Relaxed structures from a DFT study of the gas-phase oxidative addition Ir(acac)(CO) + N2H4 → Ir(acac)(NH2)2(CO); acac: acetylacetonate

They can include metastable forms and fragments. Learned potentials proposed many of the starting structures.

A free molecule (6 C, 11 H, 1 Ir, 2 N and 3 O atoms, singlet), relaxed in ωB97X-D3(BJ):
23
pbc="F F F"
Ir -0.817 1.308 -0.737
C 0.984 -2.584 -1.505
H 1.588 -3.261 -0.887
H 1.544 -2.323 -2.416
H 0.064 -3.099 -1.822
C 0.613 -1.314 -0.777
O -0.1 -0.513 -1.463
C 1.07 -1.12 0.538
H 1.645 -1.933 0.98
C 0.893 0.028 1.327
C 1.471 0.063 2.719
H 2.086 -0.818 2.943
H 2.07 0.977 2.842
H 0.638 0.116 3.438
O 0.289 1.095 0.984
C -1.791 1.591 -2.265
O -2.416 1.741 -3.213
N -2.109 -0.003 0.069
H -2.196 -0.815 -0.539
H -3.032 0.424 0.075
N -0.746 3.16 -0.283
H -1.317 3.901 -0.663
H -0.431 3.38 0.654

The reactants' complex (6 C, 11 H, 1 Ir, 2 N and 3 O atoms, singlet), relaxed in ωB97X-D3(BJ):
23
pbc="F F F"
Ir -1.196 0.522 -0.87
C 1.546 -2.703 -1.679
H 2.009 -2.28 -2.584
H 2.314 -3.211 -1.081
H 0.793 -3.434 -2.008
C 0.858 -1.595 -0.918
O -0.056 -1.004 -1.565
C 1.27 -1.31 0.406
H 2.075 -1.923 0.813
C 0.749 -0.317 1.236
C 1.305 -0.132 2.626
H 1.694 0.894 2.727
H 0.491 -0.248 3.359
H 2.105 -0.846 2.857
O -0.197 0.495 0.927
C -2.141 0.637 -2.411
O -2.764 0.742 -3.381
N -2.215 2.063 0.049
H -2.989 2.447 -0.485
H -2.637 1.709 0.906
N -1.409 3.203 0.464
H -0.657 2.779 1.004
H -0.95 3.512 -0.391
